Relaxed structures from a DFT study of these cases:
- a 2-atom Nb cluster on monolayer MoS2
- a single Nb adatom on monolayer MoS2
- a 3-atom Nb cluster on monolayer MoS2
- a 4-atom Nb cluster on monolayer MoS2
- a 5-atom Nb cluster on monolayer MoS2
- a 6-atom Nb cluster on monolayer MoS2

They can include metastable forms and reference structures, such as a clean host or a free molecule. Learned potentials proposed many of the starting structures, and made any amorphous part.

A slab (Mo16NbS32, net moment 5 μB), relaxed in r2SCAN+rVV10:
49
Lattice="12.6896 0 0 6.3448 10.9895 0 0 0 21.6" pbc="T T F"
S 1.586 0.917 1.992
S 4.753 0.912 1.982
S 7.931 0.916 1.98
S 11.109 0.912 1.982
S 3.17 3.665 1.982
S 6.346 3.67 1.982
S 9.517 3.67 1.982
S 12.692 3.665 1.983
S 4.758 6.41 1.992
S 7.931 6.434 2.046
S 11.104 6.41 1.992
S 14.276 6.407 1.982
S 6.365 9.146 2.046
S 9.496 9.146 2.046
S 12.683 9.155 1.982
S 15.869 9.155 1.982
Mo 6.345 0 3.538
Mo 9.517 0 3.538
Mo 4.76 2.747 3.534
Mo 7.931 2.747 3.538
Mo 11.102 2.747 3.536
Mo 14.276 2.751 3.544
Mo 12.693 5.493 3.544
Mo 15.859 5.493 3.545
Mo 14.276 8.244 3.534
Mo 3.173 0.023 3.556
Mo 12.689 0.023 3.556
Mo 6.325 5.483 3.556
Mo 9.537 5.483 3.556
Mo 7.931 8.242 3.608
Mo 11.123 8.231 3.556
Mo 17.428 8.231 3.556
S 1.586 0.933 5.111
S 4.774 0.932 5.099
S 7.931 0.915 5.091
S 11.088 0.931 5.099
S 6.338 3.642 5.099
S 9.524 3.642 5.099
S 3.174 3.662 5.096
S 12.688 3.663 5.096
S 4.744 6.402 5.112
S 11.118 6.402 5.111
S 14.276 6.413 5.096
S 12.711 9.163 5.099
S 15.84 9.163 5.099
S 7.931 6.289 5.209
S 6.24 9.219 5.209
S 9.623 9.219 5.209
Nb 7.932 8.242 6.551

A slab (Mo16NbS32, net moment 5 μB), relaxed in PBEsol:
49
Lattice="12.5632 0 0 6.2816 10.8801 0 0 0 21.3849" pbc="T T F"
S 4.705 0.904 1.944
S 7.852 0.906 1.943
S 10.999 0.903 1.944
S 3.138 3.628 1.948
S 6.28 3.633 1.944
S 9.423 3.634 1.944
S 12.567 3.629 1.947
S 14.133 6.343 1.948
S 12.558 9.063 1.944
S 15.709 9.063 1.944
S 1.571 0.908 1.952
S 4.71 6.346 1.952
S 10.994 6.346 1.952
S 7.852 6.381 2.004
S 6.311 9.05 2.004
S 9.393 9.05 2.004
Mo 3.141 0.019 3.518
Mo 6.281 0 3.502
Mo 9.423 0 3.503
Mo 12.564 0.019 3.518
Mo 1.57 2.722 3.511
Mo 4.713 2.719 3.502
Mo 7.852 2.721 3.502
Mo 10.991 2.719 3.501
Mo 3.139 5.439 3.511
Mo 6.265 5.431 3.518
Mo 9.439 5.431 3.518
Mo 12.565 5.439 3.511
Mo 11.009 8.15 3.518
Mo 14.134 8.162 3.502
Mo 17.258 8.15 3.518
Mo 7.852 8.16 3.58
S 1.57 0.917 5.078
S 4.724 0.92 5.066
S 7.852 0.907 5.058
S 10.98 0.921 5.066
S 3.142 3.626 5.065
S 6.277 3.608 5.066
S 9.428 3.608 5.066
S 12.562 3.626 5.064
S 4.702 6.342 5.078
S 11.002 6.342 5.078
S 14.134 6.348 5.065
S 12.581 9.072 5.066
S 15.686 9.071 5.066
S 7.852 6.223 5.175
S 6.175 9.128 5.174
S 9.53 9.129 5.175
Nb 7.852 8.16 6.501

A slab (Mo16NbS32, net moment 5 μB), relaxed in rev-vdW-DF2:
49
Lattice="12.6803 0 0 6.3402 10.9815 0 0 0 21.5842" pbc="T T F"
S 1.585 0.917 1.975
S 4.751 0.913 1.968
S 7.926 0.914 1.968
S 11.1 0.912 1.968
S 3.168 3.661 1.97
S 6.34 3.666 1.968
S 9.51 3.667 1.967
S 12.683 3.662 1.97
S 4.754 6.405 1.975
S 7.925 6.436 2.028
S 11.097 6.405 1.975
S 14.265 6.404 1.97
S 6.366 9.136 2.028
S 9.485 9.136 2.028
S 12.676 9.149 1.968
S 15.855 9.149 1.968
Mo 6.34 0 3.537
Mo 9.511 0 3.538
Mo 4.757 2.745 3.535
Mo 7.925 2.746 3.536
Mo 11.094 2.744 3.534
Mo 14.265 2.748 3.543
Mo 12.682 5.489 3.543
Mo 15.848 5.49 3.542
Mo 14.265 8.238 3.535
Mo 17.418 8.226 3.55
Mo 3.17 0.021 3.551
Mo 12.681 0.021 3.55
Mo 6.322 5.481 3.551
Mo 9.528 5.481 3.551
Mo 7.925 8.236 3.609
Mo 11.113 8.226 3.551
S 1.585 0.928 5.12
S 4.768 0.929 5.109
S 7.925 0.916 5.102
S 11.084 0.931 5.109
S 6.335 3.642 5.109
S 9.517 3.642 5.108
S 3.17 3.661 5.106
S 12.679 3.66 5.106
S 4.744 6.4 5.119
S 11.106 6.399 5.12
S 14.265 6.406 5.106
S 12.699 9.155 5.109
S 15.832 9.154 5.109
S 7.925 6.283 5.218
S 6.234 9.212 5.217
S 9.617 9.213 5.218
Nb 7.926 8.236 6.558

A slab (Mo16Nb2S32), relaxed in r2SCAN+rVV10:
50
Lattice="12.6896 0 0 6.3448 10.9895 0 0 0 21.6" pbc="T T F"
S 12.742 9.188 1.911
S 1.582 0.916 1.976
S 4.765 0.924 1.951
S 11.125 0.928 1.985
S 7.962 0.955 1.973
S 3.17 3.662 1.961
S 6.359 3.697 2.025
S 9.511 3.687 2.018
S 12.688 3.66 1.976
S 4.795 6.406 2.025
S 11.114 6.406 1.958
S 14.286 6.412 1.951
S 6.362 9.14 2.018
S 9.519 9.169 1.958
S 15.911 9.165 1.973
S 7.919 6.404 2.156
Mo 3.182 0.017 3.523
Mo 6.369 0.013 3.499
Mo 9.536 0.011 3.53
Mo 4.748 2.736 3.522
Mo 1.591 2.751 3.532
Mo 12.709 5.495 3.523
Mo 15.847 5.492 3.522
Mo 11.149 8.269 3.45
Mo 14.299 8.257 3.499
Mo 0.009 0.009 3.55
Mo 7.933 2.753 3.567
Mo 11.116 2.751 3.551
Mo 9.583 5.513 3.563
Mo 4.765 8.241 3.568
Mo 7.98 8.29 3.563
Mo 6.292 5.464 3.674
S 12.72 9.176 5.032
S 1.602 0.923 5.09
S 4.776 0.907 5.066
S 7.942 0.902 5.087
S 11.108 0.919 5.102
S 6.297 3.555 5.125
S 3.167 3.66 5.082
S 9.538 3.694 5.135
S 12.704 3.674 5.091
S 4.641 6.423 5.125
S 14.277 6.43 5.066
S 11.164 6.511 5.072
S 6.381 9.161 5.135
S 9.635 9.16 5.072
S 15.855 9.174 5.088
S 7.342 6.071 5.84
Nb 9.473 5.898 6.624
Nb 8.258 8.002 6.624

A slab (Mo16Nb2S32, net moment 2 μB), relaxed in r2SCAN+rVV10:
50
Lattice="12.6896 0 0 6.3448 10.9895 0 0 0 21.6" pbc="T T F"
S 7.889 6.435 1.938
S 1.591 0.91 2.004
S 4.761 0.914 2.008
S 7.929 0.92 2.009
S 11.105 0.906 1.995
S 3.18 3.662 2.004
S 6.346 3.658 1.996
S 9.53 3.656 2.011
S 12.712 3.651 1.995
S 4.744 6.417 1.993
S 11.117 6.403 2.011
S 14.285 6.415 1.995
S 6.332 9.167 1.993
S 9.522 9.159 1.996
S 12.685 9.158 2.01
S 15.853 9.163 2.009
Mo 6.339 5.505 3.537
Mo 9.432 5.544 3.506
Mo 7.919 8.242 3.537
Mo 6.345 0 3.566
Mo 9.518 0.006 3.564
Mo 1.599 2.74 3.56
Mo 4.763 2.75 3.56
Mo 7.918 2.749 3.567
Mo 11.154 2.723 3.552
Mo 12.736 5.463 3.552
Mo 15.861 5.501 3.558
Mo 14.271 8.239 3.564
Mo 17.444 8.245 3.556
Mo 11.096 8.253 3.566
Mo 9.517 10.985 3.56
Mo 19.028 10.987 3.558
S 1.589 0.908 5.115
S 4.757 0.917 5.116
S 7.928 0.918 5.121
S 11.108 0.909 5.122
S 3.181 3.665 5.114
S 6.341 3.673 5.117
S 9.534 3.672 5.097
S 12.711 3.651 5.121
S 4.762 6.414 5.111
S 7.92 6.417 5.108
S 11.104 6.392 5.096
S 14.285 6.41 5.122
S 6.344 9.154 5.111
S 9.507 9.156 5.117
S 12.686 9.159 5.121
S 15.86 9.159 5.114
Nb 10.073 5.174 7.05
Nb 8.247 6.229 7.549

A slab (Mo16Nb2S32, net moment 2 μB), relaxed in r2SCAN+rVV10:
50
Lattice="12.6896 0 0 6.3448 10.9895 0 0 0 21.6" pbc="T T F"
S 1.584 0.924 1.999
S 4.761 0.924 1.999
S 7.928 0.912 2.002
S 11.105 0.912 2.002
S 9.518 3.626 1.962
S 3.172 3.668 2.008
S 6.345 3.669 2.004
S 12.689 3.669 2.004
S 4.76 6.408 2.008
S 7.921 6.418 1.991
S 11.114 6.416 1.99
S 14.275 6.408 2.007
S 6.336 9.163 1.995
S 9.516 9.174 1.996
S 12.698 9.162 1.994
S 15.862 9.151 2.006
Mo 9.518 5.437 3.501
Mo 7.927 8.262 3.542
Mo 11.107 8.261 3.541
Mo 3.173 0.018 3.552
Mo 4.762 2.75 3.559
Mo 7.94 2.748 3.554
Mo 11.095 2.748 3.554
Mo 14.272 2.75 3.559
Mo 6.342 5.494 3.566
Mo 12.693 5.494 3.565
Mo 15.862 5.498 3.566
Mo 4.761 8.241 3.563
Mo 14.273 8.241 3.562
Mo 6.345 10.988 3.559
Mo 12.689 10.987 3.558
Mo 15.861 10.986 3.556
S 1.584 0.922 5.115
S 4.762 0.922 5.115
S 7.933 0.916 5.112
S 11.099 0.916 5.112
S 3.172 3.663 5.115
S 6.347 3.66 5.117
S 9.518 3.663 5.12
S 12.687 3.661 5.117
S 4.759 6.411 5.122
S 7.968 6.402 5.1
S 11.068 6.402 5.099
S 14.275 6.412 5.122
S 6.345 9.158 5.118
S 9.518 9.16 5.119
S 12.688 9.156 5.118
S 15.861 9.159 5.116
Nb 9.517 7.211 7.011
Nb 9.518 6.224 8.793

A slab (Mo16Nb2S32), relaxed in PBEsol:
50
Lattice="12.5632 0 0 6.2816 10.8801 0 0 0 21.3849" pbc="T T F"
S 1.565 0.902 1.945
S 4.712 0.908 1.916
S 7.884 0.946 1.936
S 3.134 3.623 1.921
S 12.556 3.624 1.946
S 10.993 6.336 1.93
S 14.135 6.346 1.916
S 9.414 9.072 1.93
S 12.613 9.095 1.874
S 15.754 9.075 1.936
S 11.017 0.921 1.954
S 6.296 3.653 1.973
S 9.418 3.658 1.989
S 4.741 6.346 1.973
S 6.307 9.047 1.989
S 7.842 6.341 2.09
Mo 11.035 8.184 3.421
Mo 0.01 0.006 3.524
Mo 3.148 0.011 3.497
Mo 6.304 0.013 3.464
Mo 9.441 0.011 3.496
Mo 1.575 2.723 3.499
Mo 4.7 2.71 3.482
Mo 7.854 2.728 3.531
Mo 11.003 2.725 3.525
Mo 12.576 5.441 3.498
Mo 15.69 5.435 3.482
Mo 9.473 5.466 3.538
Mo 4.72 8.158 3.531
Mo 7.899 8.191 3.538
Mo 14.156 8.173 3.464
Mo 6.233 5.412 3.606
S 4.732 0.903 5.035
S 3.138 3.625 5.049
S 14.141 6.367 5.035
S 12.596 9.085 5.001
S 1.587 0.915 5.066
S 7.861 0.893 5.055
S 10.994 0.908 5.077
S 6.236 3.531 5.087
S 12.579 3.637 5.066
S 9.438 3.656 5.111
S 4.606 6.355 5.087
S 11.054 6.457 5.056
S 6.314 9.065 5.111
S 9.549 9.064 5.056
S 15.697 9.081 5.055
S 7.303 6.03 5.698
Nb 9.376 5.807 6.57
Nb 8.146 7.937 6.57

A slab (Mo16Nb2S32), relaxed in rev-vdW-DF2:
50
Lattice="12.6803 0 0 6.3402 10.9815 0 0 0 21.5842" pbc="T T F"
S 4.76 0.921 1.937
S 3.168 3.659 1.945
S 11.099 6.398 1.948
S 14.273 6.407 1.937
S 9.506 9.159 1.948
S 12.73 9.18 1.898
S 1.581 0.913 1.963
S 11.118 0.928 1.971
S 7.955 0.954 1.958
S 6.355 3.695 2.006
S 9.505 3.688 2.006
S 12.676 3.658 1.963
S 4.793 6.401 2.006
S 6.362 9.133 2.006
S 15.899 9.158 1.958
S 7.914 6.4 2.13
Mo 3.179 0.015 3.523
Mo 6.364 0.013 3.497
Mo 9.529 0.01 3.526
Mo 1.591 2.749 3.528
Mo 4.744 2.735 3.518
Mo 12.698 5.49 3.523
Mo 15.836 5.487 3.518
Mo 14.288 8.25 3.497
Mo 11.138 8.261 3.45
Mo 0.009 0.008 3.55
Mo 11.107 2.75 3.55
Mo 7.929 2.752 3.563
Mo 9.566 5.51 3.567
Mo 4.763 8.236 3.563
Mo 7.97 8.275 3.567
Mo 6.295 5.465 3.663
S 12.711 9.169 5.043
S 1.601 0.924 5.102
S 4.773 0.909 5.076
S 7.936 0.901 5.096
S 11.099 0.917 5.114
S 6.295 3.555 5.132
S 3.166 3.658 5.091
S 9.529 3.686 5.147
S 12.696 3.67 5.102
S 4.641 6.419 5.132
S 14.269 6.425 5.076
S 11.159 6.509 5.087
S 6.372 9.154 5.147
S 9.632 9.155 5.087
S 15.844 9.168 5.096
S 7.347 6.072 5.825
Nb 9.471 5.882 6.641
Nb 8.245 8.006 6.641

A slab (Mo16Nb2S32, net moment 2 μB), relaxed in PBEsol:
50
Lattice="12.5632 0 0 6.2816 10.8801 0 0 0 21.3849" pbc="T T F"
S 9.422 3.576 1.896
S 7.814 6.36 1.929
S 11.031 6.36 1.929
S 9.422 9.086 1.945
S 1.571 0.914 1.973
S 4.711 0.914 1.973
S 7.847 0.889 1.957
S 10.998 0.889 1.957
S 3.141 3.633 1.985
S 6.268 3.633 1.964
S 12.577 3.633 1.964
S 4.707 6.342 1.988
S 14.138 6.342 1.987
S 6.267 9.071 1.963
S 12.578 9.071 1.963
S 15.704 9.054 1.98
Mo 9.422 5.412 3.402
Mo 3.141 0.005 3.528
Mo 4.713 2.723 3.536
Mo 7.85 2.716 3.493
Mo 10.995 2.716 3.493
Mo 14.132 2.723 3.536
Mo 6.286 5.436 3.539
Mo 12.559 5.436 3.538
Mo 4.715 8.156 3.54
Mo 7.859 8.175 3.503
Mo 10.986 8.175 3.503
Mo 14.129 8.156 3.54
Mo 6.283 10.878 3.527
Mo 12.562 10.878 3.527
Mo 15.704 10.877 3.525
Mo 3.141 5.439 3.551
S 9.423 3.682 5.036
S 1.569 0.906 5.09
S 4.713 0.906 5.09
S 7.856 0.918 5.075
S 10.989 0.918 5.075
S 3.141 3.621 5.103
S 6.302 3.623 5.092
S 12.542 3.623 5.092
S 4.722 6.346 5.104
S 7.943 6.342 5.059
S 10.902 6.342 5.059
S 14.123 6.345 5.104
S 6.296 9.064 5.085
S 9.422 9.057 5.079
S 12.549 9.064 5.085
S 15.704 9.07 5.093
Nb 9.423 6.271 7.094
Nb 9.426 4.195 7.431

A slab (Mo16Nb2S32, net moment 2 μB), relaxed in rev-vdW-DF2:
50
Lattice="12.6803 0 0 6.3402 10.9815 0 0 0 21.5842" pbc="T T F"
S 1.583 0.92 1.983
S 4.757 0.92 1.983
S 7.923 0.915 1.989
S 11.097 0.915 1.989
S 9.51 3.634 1.952
S 3.17 3.664 1.992
S 6.341 3.665 1.988
S 12.68 3.665 1.988
S 4.756 6.404 1.99
S 7.915 6.409 1.975
S 11.106 6.409 1.975
S 14.265 6.404 1.99
S 15.85 9.147 1.992
S 6.332 9.154 1.98
S 9.51 9.162 1.981
S 12.688 9.155 1.98
Mo 3.17 0.014 3.547
Mo 9.51 5.447 3.508
Mo 7.922 8.247 3.541
Mo 11.099 8.247 3.541
Mo 9.51 -0.001 3.554
Mo 4.758 2.745 3.555
Mo 14.262 2.745 3.554
Mo 7.935 2.751 3.553
Mo 11.085 2.751 3.553
Mo 6.335 5.49 3.56
Mo 12.686 5.49 3.56
Mo 15.85 5.494 3.56
Mo 4.758 8.233 3.559
Mo 14.263 8.233 3.559
Mo 6.342 10.98 3.556
Mo 12.678 10.98 3.556
S 1.584 0.919 5.124
S 4.756 0.919 5.124
S 7.928 0.918 5.121
S 11.093 0.918 5.121
S 3.17 3.659 5.122
S 6.34 3.658 5.127
S 9.51 3.669 5.133
S 12.681 3.658 5.126
S 4.754 6.407 5.131
S 7.957 6.398 5.111
S 11.064 6.399 5.111
S 14.267 6.407 5.131
S 6.34 9.15 5.127
S 9.511 9.144 5.13
S 12.68 9.15 5.127
S 15.851 9.153 5.124
Nb 9.51 7.183 7.049
Nb 9.512 6.134 8.797

A slab (Mo16Nb3S32, net moment 1 μB), relaxed in r2SCAN+rVV10:
51
Lattice="12.6896 0 0 6.3448 10.9895 0 0 0 21.6" pbc="T T F"
S 1.59 0.917 1.968
S 4.769 0.898 1.974
S 7.932 0.927 2.021
S 11.095 0.897 1.972
S 3.162 3.676 1.971
S 6.34 3.656 2.02
S 9.51 3.66 2.024
S 12.702 3.678 1.968
S 4.773 6.406 2.012
S 7.932 6.422 2.017
S 11.089 6.404 2.015
S 14.274 6.413 1.994
S 6.325 9.162 1.969
S 9.541 9.162 1.972
S 12.69 9.154 1.997
S 15.862 9.156 1.997
Mo 0.003 0.001 3.529
Mo 3.173 0.001 3.532
Mo 1.586 2.746 3.531
Mo 4.719 2.728 3.538
Mo 11.145 2.727 3.528
Mo 6.361 5.486 3.538
Mo 9.5 5.493 3.544
Mo 15.854 5.487 3.547
Mo 7.931 8.295 3.531
Mo 7.919 2.761 3.562
Mo 12.695 5.484 3.55
Mo 14.276 8.24 3.556
Mo 4.764 8.254 3.551
Mo 11.1 8.251 3.555
Mo 12.68 10.982 3.553
Mo 15.876 10.986 3.552
S 1.587 0.916 5.083
S 4.74 0.902 5.1
S 7.932 0.905 5.127
S 11.127 0.907 5.095
S 3.15 3.656 5.098
S 12.708 3.652 5.098
S 4.753 6.412 5.129
S 11.112 6.411 5.141
S 14.276 6.408 5.107
S 6.348 9.183 5.097
S 9.517 9.181 5.1
S 12.691 9.155 5.112
S 15.865 9.157 5.11
S 6.202 3.587 5.224
S 9.656 3.578 5.217
S 7.923 6.577 5.231
Nb 7.928 3.058 6.705
Nb 6.587 5.336 6.7
Nb 9.271 5.332 6.69

A slab (Mo16Nb3S32, net moment 1 μB), relaxed in r2SCAN+rVV10:
51
Lattice="12.6896 0 0 6.3448 10.9895 0 0 0 21.6" pbc="T T F"
S 4.747 0.898 1.966
S 7.931 0.912 1.953
S 11.115 0.899 1.965
S 1.587 0.951 2.028
S 3.171 3.667 2.016
S 6.353 3.679 1.968
S 9.509 3.68 1.968
S 12.692 3.668 2.017
S 4.739 6.397 2.023
S 7.931 6.415 2.003
S 11.122 6.398 2.024
S 14.276 6.401 2.009
S 6.351 9.16 1.999
S 9.511 9.16 2
S 12.669 9.152 1.966
S 15.882 9.152 1.965
Mo 4.807 2.717 3.525
Mo 7.931 2.742 3.518
Mo 11.055 2.717 3.525
Mo 12.724 5.483 3.548
Mo 15.827 5.481 3.546
Mo 14.277 8.285 3.523
Mo 12.691 10.987 3.518
Mo 15.861 10.987 3.517
Mo 3.186 0.002 3.556
Mo 12.675 0.003 3.555
Mo 14.277 2.797 3.556
Mo 6.353 5.482 3.556
Mo 9.509 5.482 3.557
Mo 7.931 8.245 3.563
Mo 11.103 8.256 3.554
Mo 17.448 8.256 3.552
S 4.788 0.901 5.093
S 7.931 0.911 5.072
S 11.074 0.901 5.093
S 6.371 3.643 5.091
S 9.491 3.643 5.091
S 7.93 6.409 5.115
S 6.343 9.162 5.116
S 9.518 9.162 5.117
S 12.693 9.183 5.089
S 15.86 9.183 5.089
S 1.585 0.92 5.154
S 3.331 3.583 5.228
S 12.532 3.583 5.229
S 4.763 6.415 5.162
S 11.098 6.415 5.162
S 14.276 6.573 5.222
Nb 14.275 3.036 6.675
Nb 12.924 5.371 6.678
Nb 15.63 5.374 6.676

A slab (Mo16Nb3S32, net moment 1 μB), relaxed in r2SCAN+rVV10:
51
Lattice="12.6896 0 0 6.3448 10.9895 0 0 0 21.6" pbc="T T F"
S 1.579 0.91 1.999
S 4.754 0.913 1.985
S 7.938 0.919 1.994
S 11.101 0.918 2.007
S 3.172 3.634 1.965
S 6.351 3.667 1.993
S 9.524 3.667 2.009
S 12.686 3.653 2.019
S 4.78 6.426 1.986
S 7.932 6.407 2.007
S 11.093 6.412 2.019
S 14.257 6.4 1.999
S 6.345 9.158 2.01
S 9.509 9.154 1.999
S 12.664 9.172 1.965
S 15.886 9.169 1.986
Mo 6.342 0.001 3.539
Mo 4.758 2.744 3.539
Mo 3.197 5.466 3.503
Mo 14.263 8.278 3.503
Mo 9.514 10.988 3.549
Mo 9.516 0.001 3.556
Mo 12.685 0 3.565
Mo 1.606 2.74 3.557
Mo 7.931 2.747 3.554
Mo 11.1 2.734 3.569
Mo 6.345 5.493 3.556
Mo 9.504 5.498 3.569
Mo 12.67 5.484 3.551
Mo 7.929 8.238 3.565
Mo 17.444 8.24 3.562
Mo 11.107 8.263 3.557
S 1.596 0.909 5.112
S 4.761 0.917 5.1
S 7.922 0.916 5.105
S 11.096 0.904 5.125
S 12.709 3.626 5.149
S 3.185 3.668 5.1
S 6.34 3.656 5.105
S 9.508 3.658 5.119
S 4.736 6.403 5.124
S 7.917 6.41 5.125
S 11.081 6.446 5.149
S 15.844 9.142 5.124
S 6.342 9.156 5.118
S 9.516 9.17 5.112
S 12.7 9.167 5.1
S 14.361 6.46 5.152
Nb 12.869 5.598 6.739
Nb 15.308 7.007 7.205
Nb 13.934 6.213 8.743

A slab (Mo16Nb3S32, net moment 1 μB), relaxed in r2SCAN+rVV10:
51
Lattice="12.6896 0 0 6.3448 10.9895 0 0 0 21.6" pbc="T T F"
S 4.702 6.492 1.836
S 4.755 0.884 1.924
S 6.38 3.612 1.877
S 3.157 3.679 1.882
S 12.7 3.677 1.919
S 7.981 6.41 1.885
S 14.257 6.463 1.92
S 6.344 9.182 1.925
S 9.536 9.167 1.929
S 1.578 0.898 1.951
S 11.118 0.907 1.986
S 7.943 0.992 2.023
S 9.544 3.702 1.994
S 11.075 6.443 1.976
S 12.699 9.22 1.953
S 15.84 9.249 1.962
Mo 6.327 5.524 3.308
Mo 4.742 2.728 3.413
Mo 15.861 5.522 3.439
Mo 7.918 8.219 3.439
Mo 6.327 0.055 3.526
Mo 11.172 2.741 3.512
Mo 1.599 2.757 3.472
Mo 7.946 2.851 3.53
Mo 9.454 5.526 3.549
Mo 12.709 5.499 3.479
Mo 11.109 8.302 3.502
Mo 14.274 8.286 3.504
Mo 17.443 8.283 3.461
Mo 6.365 10.968 3.537
Mo 9.514 10.987 3.502
Mo 9.529 0.061 3.567
S 3.19 3.684 4.99
S 12.751 3.684 5.047
S 6.23 3.846 5.031
S 4.798 6.438 4.966
S 14.301 6.426 5.024
S 11.133 6.46 5.021
S 9.476 9.107 5.046
S 1.607 0.931 5.057
S 11.152 0.919 5.101
S 4.736 0.964 5.056
S 6.384 9.026 5.079
S 12.696 9.205 5.067
S 15.873 9.175 5.06
S 7.913 1.035 5.164
S 9.688 3.669 5.154
Nb 7.42 6.293 5.682
Nb 7.878 3.371 6.588
Nb 9.525 5.517 6.643
S 7.623 5.244 8.111

A slab (Mo16Nb3S32, net moment 1 μB), relaxed in PBEsol:
51
Lattice="12.5632 0 0 6.2816 10.8801 0 0 0 21.3849" pbc="T T F"
S 4.698 0.883 1.923
S 7.852 0.905 1.914
S 11.006 0.883 1.923
S 6.294 3.648 1.925
S 9.41 3.648 1.925
S 12.537 9.064 1.925
S 15.729 9.064 1.925
S 1.57 0.939 1.997
S 3.134 3.633 1.977
S 12.57 3.633 1.977
S 4.692 6.334 1.992
S 11.012 6.336 1.992
S 14.134 6.337 1.975
S 7.852 6.353 1.964
S 6.288 9.068 1.963
S 9.416 9.067 1.963
Mo 6.284 0 3.483
Mo 9.421 0 3.483
Mo 4.758 2.689 3.483
Mo 7.852 2.716 3.482
Mo 10.946 2.69 3.483
Mo 14.133 2.761 3.532
Mo 6.292 5.431 3.522
Mo 9.412 5.431 3.522
Mo 12.593 5.427 3.528
Mo 15.674 5.427 3.528
Mo 7.852 8.162 3.532
Mo 10.992 8.175 3.522
Mo 14.134 8.209 3.486
Mo 17.275 8.174 3.52
Mo 9.435 10.878 3.523
Mo 18.832 10.878 3.524
S 7.852 0.904 5.04
S 1.571 0.892 5.138
S 4.741 0.895 5.061
S 10.962 0.896 5.062
S 6.305 3.605 5.059
S 9.399 3.606 5.059
S 7.852 6.345 5.09
S 4.72 6.352 5.126
S 10.984 6.352 5.126
S 6.281 9.069 5.092
S 9.422 9.07 5.092
S 12.568 9.096 5.06
S 15.7 9.095 5.059
S 3.299 3.539 5.16
S 12.405 3.54 5.16
S 14.133 6.521 5.161
Nb 14.134 3.006 6.61
Nb 12.814 5.298 6.624
Nb 15.453 5.298 6.624

A slab (Mo16Nb3S32, net moment 1 μB), relaxed in rev-vdW-DF2:
51
Lattice="12.6803 0 0 6.3402 10.9815 0 0 0 21.5842" pbc="T T F"
S 4.743 0.893 1.947
S 7.925 0.912 1.938
S 11.105 0.894 1.945
S 6.351 3.679 1.948
S 9.5 3.681 1.949
S 12.659 9.149 1.947
S 15.874 9.148 1.949
S 1.587 0.951 2.02
S 3.166 3.666 2.005
S 12.684 3.666 2.004
S 4.735 6.394 2.015
S 7.927 6.41 1.987
S 11.114 6.391 2.014
S 14.265 6.397 2.002
S 6.345 9.15 1.984
S 9.503 9.155 1.984
Mo 6.342 -0.001 3.515
Mo 9.509 -0.001 3.515
Mo 4.805 2.713 3.52
Mo 7.925 2.741 3.514
Mo 11.046 2.713 3.519
Mo 11.095 8.252 3.548
Mo 14.265 8.285 3.522
Mo 3.185 -0.001 3.555
Mo 14.265 2.791 3.567
Mo 6.351 5.48 3.552
Mo 9.5 5.48 3.556
Mo 12.712 5.477 3.561
Mo 15.819 5.477 3.562
Mo 7.925 8.238 3.562
Mo 17.436 8.251 3.554
Mo 19.005 10.98 3.551
S 4.787 0.901 5.105
S 7.925 0.912 5.081
S 11.066 0.9 5.104
S 6.367 3.639 5.101
S 9.484 3.638 5.102
S 7.924 6.404 5.13
S 6.34 9.157 5.131
S 9.513 9.153 5.131
S 12.681 9.18 5.101
S 15.847 9.182 5.103
S 1.583 0.902 5.17
S 3.33 3.574 5.214
S 12.52 3.574 5.213
S 4.767 6.411 5.162
S 11.085 6.415 5.162
S 14.265 6.579 5.213
Nb 14.265 3.054 6.688
Nb 12.949 5.339 6.702
Nb 15.581 5.338 6.703

A slab (Mo16Nb3S32, net moment 1 μB), relaxed in PBEsol:
51
Lattice="12.5632 0 0 6.2816 10.8801 0 0 0 21.3849" pbc="T T F"
S 4.707 0.904 1.946
S 3.141 3.596 1.923
S 4.736 6.363 1.943
S 12.537 9.083 1.923
S 15.73 9.08 1.943
S 1.562 0.902 1.961
S 7.86 0.911 1.956
S 10.99 0.911 1.972
S 6.289 3.632 1.956
S 9.433 3.633 1.975
S 12.557 3.622 1.985
S 7.854 6.342 1.972
S 10.986 6.344 1.985
S 14.112 6.334 1.956
S 6.282 9.067 1.972
S 9.414 9.061 1.961
Mo 6.279 0.001 3.503
Mo 12.558 0.001 3.53
Mo 1.59 2.717 3.521
Mo 4.711 2.718 3.503
Mo 7.853 2.72 3.52
Mo 10.991 2.707 3.54
Mo 3.165 5.413 3.461
Mo 6.28 5.439 3.521
Mo 9.41 5.444 3.54
Mo 12.548 5.431 3.528
Mo 7.85 8.155 3.53
Mo 11 8.179 3.521
Mo 14.122 8.195 3.461
Mo 17.267 8.156 3.524
Mo 9.42 10.879 3.512
Mo 15.702 10.879 3.521
S 1.581 0.902 5.078
S 4.713 0.908 5.066
S 7.842 0.905 5.074
S 10.985 0.892 5.096
S 3.152 3.638 5.067
S 6.275 3.619 5.074
S 9.413 3.622 5.091
S 12.585 3.586 5.121
S 4.678 6.342 5.093
S 7.835 6.347 5.095
S 10.968 6.386 5.121
S 14.224 6.399 5.095
S 15.683 9.04 5.093
S 6.277 9.064 5.084
S 9.423 9.078 5.078
S 12.579 9.071 5.067
Nb 12.73 5.537 6.676
Nb 15.162 6.94 7.141
Nb 13.79 6.149 8.673
